Relaxed structures from a DFT study of NF3 adsorbed on bare CoSi2(111), ending in a Si-Co-Si trilayer

They can include metastable forms and reference structures, such as a clean host or a free molecule. Learned potentials proposed many of the starting structures, and made any amorphous part.

A slab (Co27F3NSi54), relaxed in r2SCAN+rVV10 with the first 27 atoms held:
85
Lattice="11.2586 0 0 -5.6293 9.7502 0 0 0 25" pbc="T T F"
Si 0 0 5
Si 3.753 0 5
Si 7.506 0 5
Si -1.876 3.25 5
Si 1.876 3.25 5
Si 5.629 3.25 5
Si -3.753 6.5 5
Si 0 6.5 5
Si 3.753 6.5 5
Co 0 2.167 5.766
Co 3.753 2.167 5.766
Co 7.506 2.167 5.766
Co -1.876 5.417 5.766
Co 1.876 5.417 5.766
Co 5.629 5.417 5.766
Co -3.753 8.667 5.766
Co 0 8.667 5.766
Co 3.753 8.667 5.766
Si 1.876 1.083 6.532
Si 5.629 1.083 6.532
Si 9.382 1.083 6.532
Si 0 4.333 6.532
Si 3.753 4.333 6.532
Si 7.506 4.333 6.532
Si -1.876 7.583 6.532
Si 1.876 7.583 6.532
Si 5.629 7.583 6.532
Si 0.005 2.162 8.043
Si 3.759 2.163 8.041
Si 7.511 2.163 8.041
Si -1.872 5.414 8.042
Si 1.883 5.414 8.043
Si 5.635 5.413 8.041
Si -3.748 8.663 8.041
Si 0.005 8.664 8.041
Si 3.759 8.663 8.041
Co 1.882 1.079 8.844
Co 5.635 1.08 8.845
Co 9.387 1.079 8.844
Co 0.005 4.33 8.844
Co 3.759 4.33 8.844
Co 7.51 4.33 8.844
Co -1.872 7.581 8.844
Co 1.882 7.581 8.844
Co 5.635 7.58 8.844
Si -1.872 3.246 9.633
Si 1.882 3.246 9.632
Si 5.634 3.246 9.637
Si -3.748 6.497 9.636
Si 0.005 6.497 9.633
Si 3.758 6.497 9.635
Si -5.625 9.747 9.635
Si -1.871 9.747 9.637
Si 1.881 9.747 9.637
Si 1.888 1.075 11.139
Si 5.64 1.077 11.14
Si 9.392 1.076 11.139
Si 0.011 4.327 11.141
Si 3.765 4.326 11.139
Si 7.516 4.326 11.139
Si -1.866 7.577 11.139
Si 1.887 7.578 11.139
Si 5.64 7.577 11.139
Co -1.867 3.244 11.927
Co 1.886 3.244 11.926
Co 5.639 3.244 11.933
Co -3.744 6.494 11.931
Co 0.009 6.494 11.928
Co 3.763 6.494 11.93
Co -5.62 9.743 11.93
Co -1.867 9.744 11.933
Co 1.885 9.744 11.933
Si 0.006 2.162 12.582
Si 3.757 2.163 12.59
Si 7.514 2.163 12.59
Si -1.871 5.413 12.584
Si 1.884 5.413 12.582
Si 5.636 5.412 12.59
Si -3.746 8.663 12.589
Si 0.006 8.661 12.59
Si 3.759 8.663 12.589
N 0.053 4.294 15.506
F -0.061 3.053 16.103
F 1.197 4.789 16.103
F -0.934 5.01 16.155

A slab (Co27F3NSi54), relaxed in r2SCAN+rVV10 with the first 27 atoms held:
85
Lattice="11.2586 0 0 -5.6293 9.7502 0 0 0 25" pbc="T T F"
Si 0 0 5
Si 3.753 0 5
Si 7.506 0 5
Si -1.876 3.25 5
Si 1.876 3.25 5
Si 5.629 3.25 5
Si -3.753 6.5 5
Si 0 6.5 5
Si 3.753 6.5 5
Co 0 2.167 5.766
Co 3.753 2.167 5.766
Co 7.506 2.167 5.766
Co -1.876 5.417 5.766
Co 1.876 5.417 5.766
Co 5.629 5.417 5.766
Co -3.753 8.667 5.766
Co 0 8.667 5.766
Co 3.753 8.667 5.766
Si 1.876 1.083 6.532
Si 5.629 1.083 6.532
Si 9.382 1.083 6.532
Si 0 4.333 6.532
Si 3.753 4.333 6.532
Si 7.506 4.333 6.532
Si -1.876 7.583 6.532
Si 1.876 7.583 6.532
Si 5.629 7.583 6.532
Si 0.006 2.163 8.041
Si 3.758 2.162 8.041
Si 7.511 2.161 8.043
Si -1.869 5.414 8.043
Si 1.882 5.413 8.041
Si 5.634 5.414 8.043
Si -3.747 8.664 8.041
Si 0.006 8.663 8.041
Si 3.758 8.663 8.041
Co 1.882 1.079 8.845
Co 5.634 1.078 8.844
Co 9.388 1.079 8.844
Co 0.007 4.33 8.844
Co 3.757 4.33 8.844
Co 7.512 4.33 8.844
Co -1.87 7.581 8.844
Co 1.882 7.58 8.844
Co 5.634 7.581 8.844
Si -1.87 3.246 9.632
Si 1.882 3.246 9.637
Si 5.634 3.246 9.632
Si -3.748 6.498 9.632
Si 0.006 6.497 9.636
Si 3.758 6.497 9.635
Si -5.624 9.747 9.637
Si -1.872 9.747 9.637
Si 1.882 9.746 9.636
Si 1.888 1.076 11.14
Si 5.64 1.075 11.139
Si 9.394 1.075 11.139
Si 0.013 4.326 11.139
Si 3.763 4.326 11.139
Si 7.517 4.326 11.141
Si -1.865 7.577 11.139
Si 1.888 7.576 11.139
Si 5.64 7.577 11.139
Co -1.866 3.243 11.926
Co 1.887 3.243 11.934
Co 5.639 3.243 11.925
Co -3.743 6.494 11.926
Co 0.011 6.494 11.931
Co 3.762 6.494 11.93
Co -5.619 9.744 11.934
Co -1.867 9.743 11.934
Co 1.886 9.743 11.931
Si 0.006 2.162 12.59
Si 3.761 2.163 12.59
Si 7.513 2.161 12.582
Si -1.869 5.412 12.583
Si 1.883 5.412 12.59
Si 5.635 5.413 12.582
Si -3.746 8.661 12.59
Si 0.007 8.662 12.59
Si 3.76 8.662 12.59
N 7.491 4.31 15.491
F 8.291 3.377 16.123
F 6.264 4.074 16.081
F 7.88 5.481 16.115

A slab (Co27F3NSi54), relaxed in r2SCAN+rVV10 with the first 27 atoms held:
85
Lattice="11.2586 0 0 -5.6293 9.7502 0 0 0 25" pbc="T T F"
Si 0 0 5
Si 3.753 0 5
Si 7.506 0 5
Si -1.876 3.25 5
Si 1.876 3.25 5
Si 5.629 3.25 5
Si -3.753 6.5 5
Si 0 6.5 5
Si 3.753 6.5 5
Co 0 2.167 5.766
Co 3.753 2.167 5.766
Co 7.506 2.167 5.766
Co -1.876 5.417 5.766
Co 1.876 5.417 5.766
Co 5.629 5.417 5.766
Co -3.753 8.667 5.766
Co 0 8.667 5.766
Co 3.753 8.667 5.766
Si 1.876 1.083 6.532
Si 5.629 1.083 6.532
Si 9.382 1.083 6.532
Si 0 4.333 6.532
Si 3.753 4.333 6.532
Si 7.506 4.333 6.532
Si -1.876 7.583 6.532
Si 1.876 7.583 6.532
Si 5.629 7.583 6.532
Si 0.006 2.163 8.041
Si 3.758 2.162 8.041
Si 7.512 2.161 8.043
Si -1.869 5.414 8.043
Si 1.882 5.413 8.041
Si 5.634 5.414 8.043
Si -3.747 8.664 8.041
Si 0.006 8.663 8.041
Si 3.758 8.663 8.041
Co 1.882 1.079 8.845
Co 5.634 1.078 8.844
Co 9.388 1.079 8.844
Co 0.007 4.33 8.844
Co 3.757 4.33 8.844
Co 7.512 4.33 8.844
Co -1.87 7.581 8.844
Co 1.882 7.58 8.844
Co 5.634 7.581 8.844
Si -1.87 3.246 9.633
Si 1.881 3.246 9.637
Si 5.634 3.246 9.631
Si -3.748 6.497 9.631
Si 0.006 6.497 9.636
Si 3.758 6.497 9.635
Si -5.624 9.747 9.637
Si -1.872 9.747 9.637
Si 1.882 9.746 9.636
Si 1.888 1.076 11.14
Si 5.64 1.075 11.139
Si 9.394 1.075 11.139
Si 0.012 4.326 11.139
Si 3.763 4.326 11.138
Si 7.517 4.326 11.141
Si -1.865 7.577 11.139
Si 1.887 7.576 11.139
Si 5.64 7.577 11.139
Co -1.866 3.243 11.927
Co 1.886 3.243 11.934
Co 5.639 3.243 11.924
Co -3.743 6.494 11.925
Co 0.011 6.494 11.931
Co 3.762 6.494 11.93
Co -5.62 9.744 11.934
Co -1.867 9.744 11.934
Co 1.886 9.742 11.931
Si 0.006 2.162 12.59
Si 3.761 2.163 12.589
Si 7.513 2.161 12.582
Si -1.869 5.412 12.584
Si 1.883 5.412 12.59
Si 5.635 5.413 12.58
Si -3.746 8.661 12.589
Si 0.007 8.662 12.59
Si 3.76 8.662 12.589
N 7.46 4.338 15.484
F 6.404 3.65 16.051
F 7.335 5.581 16.074
F 8.538 3.81 16.168

A slab (Co27F3NSi54), relaxed in r2SCAN+rVV10 with the first 27 atoms held:
85
Lattice="11.2586 0 0 -5.6293 9.7502 0 0 0 25" pbc="T T F"
Si 0 0 5
Si 3.753 0 5
Si 7.506 0 5
Si -1.876 3.25 5
Si 1.876 3.25 5
Si 5.629 3.25 5
Si -3.753 6.5 5
Si 0 6.5 5
Si 3.753 6.5 5
Co 0 2.167 5.766
Co 3.753 2.167 5.766
Co 7.506 2.167 5.766
Co -1.876 5.417 5.766
Co 1.876 5.417 5.766
Co 5.629 5.417 5.766
Co -3.753 8.667 5.766
Co 0 8.667 5.766
Co 3.753 8.667 5.766
Si 1.876 1.083 6.532
Si 5.629 1.083 6.532
Si 9.382 1.083 6.532
Si 0 4.333 6.532
Si 3.753 4.333 6.532
Si 7.506 4.333 6.532
Si -1.876 7.583 6.532
Si 1.876 7.583 6.532
Si 5.629 7.583 6.532
Si 0.006 2.163 8.041
Si 3.758 2.163 8.042
Si 7.513 2.163 8.042
Si -1.869 5.414 8.041
Si 1.88 5.414 8.041
Si 5.636 5.414 8.042
Si -3.747 8.663 8.041
Si 0.006 8.661 8.041
Si 3.759 8.663 8.041
Co 1.882 1.079 8.844
Co 5.635 1.078 8.842
Co 9.388 1.08 8.845
Co 0.006 4.33 8.845
Co 3.757 4.331 8.842
Co 7.514 4.331 8.843
Co -1.87 7.58 8.844
Co 1.882 7.58 8.845
Co 5.635 7.581 8.844
Si -1.87 3.247 9.637
Si 1.881 3.247 9.635
Si 5.635 3.247 9.624
Si -3.747 6.498 9.636
Si 0.006 6.497 9.638
Si 3.758 6.498 9.636
Si -5.624 9.747 9.637
Si -1.872 9.746 9.635
Si 1.883 9.747 9.636
Si 1.887 1.076 11.139
Si 5.641 1.074 11.138
Si 9.394 1.077 11.139
Si 0.011 4.328 11.14
Si 3.762 4.329 11.138
Si 7.52 4.328 11.138
Si -1.865 7.577 11.14
Si 1.888 7.577 11.14
Si 5.641 7.578 11.139
Co -1.866 3.245 11.933
Co 1.886 3.245 11.93
Co 5.639 3.244 11.914
Co -3.742 6.495 11.932
Co 0.01 6.495 11.934
Co 3.763 6.495 11.931
Co -5.619 9.745 11.933
Co -1.866 9.744 11.931
Co 1.886 9.744 11.932
Si 0.007 2.163 12.59
Si 3.76 2.163 12.577
Si 7.511 2.163 12.581
Si -1.869 5.413 12.592
Si 1.884 5.412 12.592
Si 5.637 5.412 12.58
Si -3.746 8.663 12.59
Si 0.007 8.664 12.592
Si 3.76 8.663 12.59
F 4.446 3.883 15.743
F 5.61 2.083 15.792
N 5.755 3.455 15.878
F 5.967 3.629 17.231

A slab (Co27F3NSi54), relaxed in r2SCAN+rVV10 with the first 27 atoms held:
85
Lattice="11.2586 0 0 -5.6293 9.7502 0 0 0 25" pbc="T T F"
Si 0 0 5
Si 3.753 0 5
Si 7.506 0 5
Si -1.876 3.25 5
Si 1.876 3.25 5
Si 5.629 3.25 5
Si -3.753 6.5 5
Si 0 6.5 5
Si 3.753 6.5 5
Co 0 2.167 5.766
Co 3.753 2.167 5.766
Co 7.506 2.167 5.766
Co -1.876 5.417 5.766
Co 1.876 5.417 5.766
Co 5.629 5.417 5.766
Co -3.753 8.667 5.766
Co 0 8.667 5.766
Co 3.753 8.667 5.766
Si 1.876 1.083 6.532
Si 5.629 1.083 6.532
Si 9.382 1.083 6.532
Si 0 4.333 6.532
Si 3.753 4.333 6.532
Si 7.506 4.333 6.532
Si -1.876 7.583 6.532
Si 1.876 7.583 6.532
Si 5.629 7.583 6.532
Si -0.017 2.167 8.038
Si 7.517 2.16 8.03
Si -1.877 5.409 8.029
Si 1.886 5.441 8.042
Si -3.736 8.653 8.033
Si 0.008 8.681 8.031
Si 3.756 8.683 8.04
Si 3.77 2.152 8.056
Si 5.645 5.413 8.053
Co 1.863 1.067 8.833
Co 0.011 4.351 8.804
Co -1.854 7.567 8.808
Co 5.644 7.593 8.84
Co 5.654 1.084 8.893
Co 9.372 1.081 8.869
Co 3.757 4.331 8.902
Co 7.514 4.315 8.853
Co 1.874 7.612 8.856
Si 1.855 3.229 9.501
Si 3.765 6.532 9.511
Si 11.25 0 9.646
Si 5.654 3.249 9.617
Si -1.849 3.254 9.601
Si -3.737 6.498 9.568
Si 0.013 6.502 9.623
Si -1.895 9.722 9.553
Si 7.524 0.003 9.667
Si 1.871 1.03 11.135
Si 0.048 4.351 11.079
Si 7.6 4.366 11.145
Si -1.839 7.552 11.082
Si 5.678 7.588 11.144
Si 5.572 0.998 11.152
Si 9.427 1.113 11.153
Si 1.885 7.635 11.151
Si 3.9 4.266 11.255
Co 1.938 3.252 11.753
Co -3.709 6.507 11.833
Co 3.782 6.478 11.752
Co -1.875 9.707 11.829
Co 5.778 3.189 11.907
Co -1.758 3.289 11.883
Co 0.048 6.486 11.931
Co 7.52 0.015 12.014
Co 5.631 9.744 11.967
Si 1.91 5.405 12.444
N 6.607 1.598 12.507
Si 0.083 2.195 12.509
Si 5.69 5.413 12.55
Si 3.761 8.623 12.489
Si 3.696 2.091 12.556
Si -1.838 5.452 12.564
Si -3.719 8.649 12.563
Si -0.09 8.588 12.586
Si 7.885 2.569 13.062
F 3.846 2.244 14.142
F 5.562 5.384 14.15
F 7.781 2.66 14.641

A slab (Co27F3NSi54), relaxed in rev-vdW-DF2 with the first 27 atoms held:
85
Lattice="11.3464 0 0 -5.6732 9.8263 0 0 0 25.195" pbc="T T F"
Si 0 0 5.039
Si 3.782 0 5.039
Si 7.564 0 5.039
Si -1.891 3.275 5.039
Si 1.891 3.275 5.039
Si 5.673 3.275 5.039
Si -3.782 6.551 5.039
Si 0 6.551 5.039
Si 3.782 6.551 5.039
Co 0 2.184 5.811
Co 3.782 2.184 5.811
Co 7.565 2.184 5.811
Co -1.891 5.459 5.811
Co 1.891 5.459 5.811
Co 5.673 5.459 5.811
Co -3.782 8.735 5.811
Co 0 8.735 5.811
Co 3.782 8.735 5.811
Si 1.891 1.091 6.583
Si 5.673 1.091 6.583
Si 9.455 1.091 6.583
Si 0 4.367 6.583
Si 3.782 4.367 6.583
Si 7.564 4.367 6.583
Si -1.891 7.642 6.583
Si 1.891 7.642 6.583
Si 5.673 7.642 6.583
Si 0.004 2.18 8.103
Si 3.787 2.181 8.102
Si 7.568 2.181 8.102
Si -1.888 5.457 8.103
Si 1.896 5.457 8.103
Si 5.678 5.456 8.102
Si -3.778 8.731 8.102
Si 0.004 8.732 8.102
Si 3.786 8.732 8.102
Co 1.896 1.088 8.916
Co 5.678 1.089 8.917
Co 9.459 1.088 8.916
Co 0.004 4.364 8.916
Co 3.787 4.364 8.916
Co 7.568 4.364 8.916
Co -1.887 7.641 8.916
Co 1.896 7.641 8.916
Co 5.677 7.64 8.916
Si -1.887 3.272 9.724
Si 1.896 3.272 9.723
Si 5.678 3.272 9.727
Si -3.778 6.548 9.725
Si 0.004 6.549 9.724
Si 3.787 6.548 9.725
Si -5.669 9.823 9.725
Si -1.886 9.824 9.727
Si 1.895 9.824 9.727
Si 1.901 1.085 11.232
Si 5.682 1.086 11.233
Si 9.464 1.086 11.232
Si 0.009 4.362 11.233
Si 3.792 4.361 11.232
Si 7.573 4.361 11.232
Si -1.882 7.638 11.232
Si 1.9 7.638 11.232
Si 5.682 7.637 11.231
Co -1.883 3.271 12.036
Co 1.899 3.271 12.034
Co 5.681 3.27 12.04
Co -3.775 6.546 12.037
Co 0.008 6.546 12.036
Co 3.791 6.547 12.037
Co -5.665 9.82 12.037
Co -1.883 9.822 12.04
Co 1.898 9.822 12.04
Si 0.005 2.179 12.722
Si 3.785 2.181 12.729
Si 7.57 2.181 12.73
Si -1.887 5.457 12.723
Si 1.897 5.457 12.722
Si 5.678 5.456 12.728
Si -3.777 8.732 12.728
Si 0.005 8.73 12.73
Si 3.787 8.732 12.728
N 0.039 4.334 15.714
F -0.05 3.083 16.337
F 1.169 4.88 16.335
F -0.998 5.037 16.34

A slab (Co27F3NSi54), relaxed in vdW-DF2 with the first 27 atoms held:
85
Lattice="11.6053 0 0 -5.8027 10.0505 0 0 0 25.77" pbc="T T F"
Si 0 0 5.154
Si 3.869 0 5.154
Si 7.737 0 5.154
Si -1.934 3.35 5.154
Si 1.934 3.35 5.154
Si 5.802 3.35 5.154
Si -3.869 6.7 5.154
Si 0 6.7 5.154
Si 3.869 6.7 5.154
Co 0 2.234 5.944
Co 3.869 2.234 5.944
Co 7.737 2.234 5.944
Co -1.934 5.584 5.944
Co 1.934 5.584 5.944
Co 5.802 5.584 5.944
Co -3.869 8.934 5.944
Co 0 8.934 5.944
Co 3.869 8.934 5.944
Si 1.934 1.116 6.733
Si 5.802 1.116 6.733
Si 9.671 1.116 6.733
Si 0 4.466 6.733
Si 3.869 4.466 6.733
Si 7.737 4.466 6.733
Si -1.934 7.817 6.733
Si 1.934 7.817 6.733
Si 5.802 7.817 6.733
Si 0.005 2.229 8.282
Si 3.874 2.23 8.281
Si 7.742 2.23 8.281
Si -1.93 5.581 8.282
Si 1.94 5.581 8.282
Si 5.808 5.58 8.281
Si -3.863 8.93 8.281
Si 0.005 8.931 8.281
Si 3.873 8.931 8.281
Co 1.939 1.113 9.125
Co 5.807 1.113 9.126
Co 9.675 1.113 9.125
Co 0.005 4.464 9.124
Co 3.874 4.463 9.125
Co 7.741 4.463 9.125
Co -1.929 7.815 9.125
Co 1.939 7.814 9.125
Co 5.807 7.814 9.124
Si -1.93 3.347 9.967
Si 1.939 3.347 9.967
Si 5.807 3.347 9.969
Si -3.864 6.697 9.967
Si 0.005 6.697 9.967
Si 3.873 6.697 9.967
Si -5.798 10.047 9.967
Si -1.929 10.048 9.969
Si 1.938 10.048 9.969
Si 1.946 1.11 11.501
Si 5.814 1.11 11.502
Si 9.681 1.11 11.501
Si 0.011 4.46 11.501
Si 3.88 4.46 11.501
Si 7.747 4.46 11.501
Si -1.923 7.811 11.501
Si 1.945 7.811 11.501
Si 5.814 7.81 11.499
Co -1.925 3.344 12.322
Co 1.943 3.344 12.323
Co 5.812 3.344 12.326
Co -3.86 6.695 12.322
Co 0.009 6.694 12.323
Co 3.879 6.695 12.322
Co -5.793 10.043 12.322
Co -1.924 10.045 12.326
Co 1.943 10.045 12.326
Si 0.004 2.227 13.049
Si -1.932 5.582 13.049
Si 1.941 5.582 13.049
Si 3.872 2.231 13.056
Si 7.743 2.231 13.056
Si 5.807 5.58 13.054
Si -3.864 8.931 13.054
Si 0.005 8.929 13.056
Si 3.873 8.931 13.054
N 0.012 4.456 16.053
F -0.032 3.172 16.69
F -1.074 5.135 16.7
F 1.148 5.056 16.692

A slab (Co27F3NSi54), relaxed in rev-vdW-DF2 with the first 27 atoms held:
85
Lattice="11.3464 0 0 -5.6732 9.8263 0 0 0 25.195" pbc="T T F"
Si 0 0 5.039
Si 3.782 0 5.039
Si 7.564 0 5.039
Si -1.891 3.275 5.039
Si 1.891 3.275 5.039
Si 5.673 3.275 5.039
Si -3.782 6.551 5.039
Si 0 6.551 5.039
Si 3.782 6.551 5.039
Co 0 2.184 5.811
Co 3.782 2.184 5.811
Co 7.565 2.184 5.811
Co -1.891 5.459 5.811
Co 1.891 5.459 5.811
Co 5.673 5.459 5.811
Co -3.782 8.735 5.811
Co 0 8.735 5.811
Co 3.782 8.735 5.811
Si 1.891 1.091 6.583
Si 5.673 1.091 6.583
Si 9.455 1.091 6.583
Si 0 4.367 6.583
Si 3.782 4.367 6.583
Si 7.564 4.367 6.583
Si -1.891 7.642 6.583
Si 1.891 7.642 6.583
Si 5.673 7.642 6.583
Si -0.052 2.213 8.116
Si 3.821 2.161 8.072
Si 7.563 2.187 8.127
Si 5.708 5.438 8.073
Si -1.895 5.458 8.127
Si 1.853 5.482 8.111
Si -3.743 8.712 8.071
Si -0.012 8.741 8.111
Si 3.743 8.756 8.111
Co 1.906 1.083 8.803
Co 3.803 4.355 8.835
Co 5.694 7.63 8.834
Co 5.671 1.088 8.94
Co 7.557 4.371 8.931
Co -1.889 7.646 8.94
Co 9.456 1.087 9.083
Co 0.004 4.369 9.083
Co 1.877 7.651 9.076
Si 1.952 3.236 9.457
Si 3.841 6.517 9.466
Si -5.609 9.793 9.457
Si 3.747 0.02 9.685
Si 5.655 3.289 9.719
Si 7.543 6.559 9.718
Si 7.499 0.039 9.784
Si 9.391 3.313 9.796
Si -0.067 6.588 9.784
Si 1.737 1.181 11.084
Si 3.683 4.42 11.123
Si 5.577 7.702 11.122
Si 5.476 1.204 11.245
Si 7.41 4.456 11.242
Si -2.088 7.756 11.245
Si 9.113 1.208 11.402
Si -0.272 4.606 11.402
Si 1.755 7.721 11.369
Co 11.108 0.153 11.676
Co 1.639 3.405 11.676
Co 3.632 6.637 11.701
Co 3.521 0.151 11.994
Co 5.477 3.376 12.053
Co 9.262 3.387 12.133
Co 7.379 6.67 12.052
Co 7.284 0.09 12.152
Co -0.218 6.749 12.152
Si -0.152 2.271 12.499
Si 3.501 2.347 12.574
Si 1.848 5.466 12.598
Si 5.466 5.578 12.622
Si 3.755 8.768 12.598
Si -4.065 8.896 12.573
Si 7.344 2.314 12.795
Si -2.114 5.585 12.795
N 0.772 8.289 12.753
Si -0.648 9.102 13.263
F 1.882 5.472 14.217
F 3.766 8.736 14.217
F -0.647 9.096 14.867

A slab (Co27F3NSi54), relaxed in vdW-DF2 with the first 27 atoms held:
85
Lattice="11.6053 0 0 -5.8027 10.0505 0 0 0 25.77" pbc="T T F"
Si 0 0 5.154
Si 3.869 0 5.154
Si 7.737 0 5.154
Si -1.934 3.35 5.154
Si 1.934 3.35 5.154
Si 5.802 3.35 5.154
Si -3.869 6.7 5.154
Si 0 6.7 5.154
Si 3.869 6.7 5.154
Co 0 2.234 5.944
Co 3.869 2.234 5.944
Co 7.737 2.234 5.944
Co -1.934 5.584 5.944
Co 1.934 5.584 5.944
Co 5.802 5.584 5.944
Co -3.869 8.934 5.944
Co 0 8.934 5.944
Co 3.869 8.934 5.944
Si 1.934 1.116 6.733
Si 5.802 1.116 6.733
Si 9.671 1.116 6.733
Si 0 4.466 6.733
Si 3.869 4.466 6.733
Si 7.737 4.466 6.733
Si -1.934 7.817 6.733
Si 1.934 7.817 6.733
Si 5.802 7.817 6.733
Si 3.892 2.216 8.255
Si 7.72 2.241 8.3
Si -0.027 2.252 8.29
Si -1.952 5.592 8.301
Si 1.91 5.6 8.299
Si 5.826 5.569 8.257
Si -3.839 8.921 8.256
Si -0.016 8.942 8.296
Si 3.843 8.951 8.297
Co 1.957 1.103 9.025
Co 5.791 1.113 9.145
Co 3.891 4.449 9.062
Co 7.726 4.468 9.138
Co 5.827 7.806 9.055
Co 9.678 1.128 9.226
Co -0.002 4.462 9.229
Co -1.937 7.824 9.152
Co 1.924 7.83 9.287
Si 1.987 3.311 9.717
Si 3.927 6.667 9.706
Si -5.745 10.024 9.714
Si 3.839 0.015 9.95
Si 7.703 0.049 9.971
Si 5.789 3.358 9.964
Si 9.617 3.385 10.003
Si -0.051 6.713 9.969
Si 7.715 6.7 9.952
Si 1.842 1.171 11.374
Si 3.798 4.491 11.424
Si 5.741 7.866 11.414
Si 5.622 1.228 11.502
Si 7.612 4.536 11.504
Si -2.129 7.902 11.507
Si 9.412 1.228 11.619
Si -0.219 4.652 11.623
Si 1.846 7.868 11.671
Co 11.44 0.135 12.001
Co 1.734 3.426 12.004
Co 3.764 6.761 12
Co 3.66 0.12 12.326
Co 7.531 0.127 12.334
Co -0.201 6.837 12.343
Co 7.576 6.785 12.339
Co 5.647 3.43 12.355
Co 9.528 3.445 12.395
Si -0.123 2.305 12.884
Si 3.64 2.366 12.93
Si 1.899 5.564 12.869
Si 3.875 8.974 12.873
Si -4.105 9.054 12.918
Si 5.635 5.672 12.963
N 0.815 8.498 12.969
Si 7.59 2.349 13.077
Si -2.107 5.675 13.08
Si -0.663 9.104 13.574
F 1.933 5.588 14.507
F 3.875 8.926 14.511
F -0.692 8.906 15.183
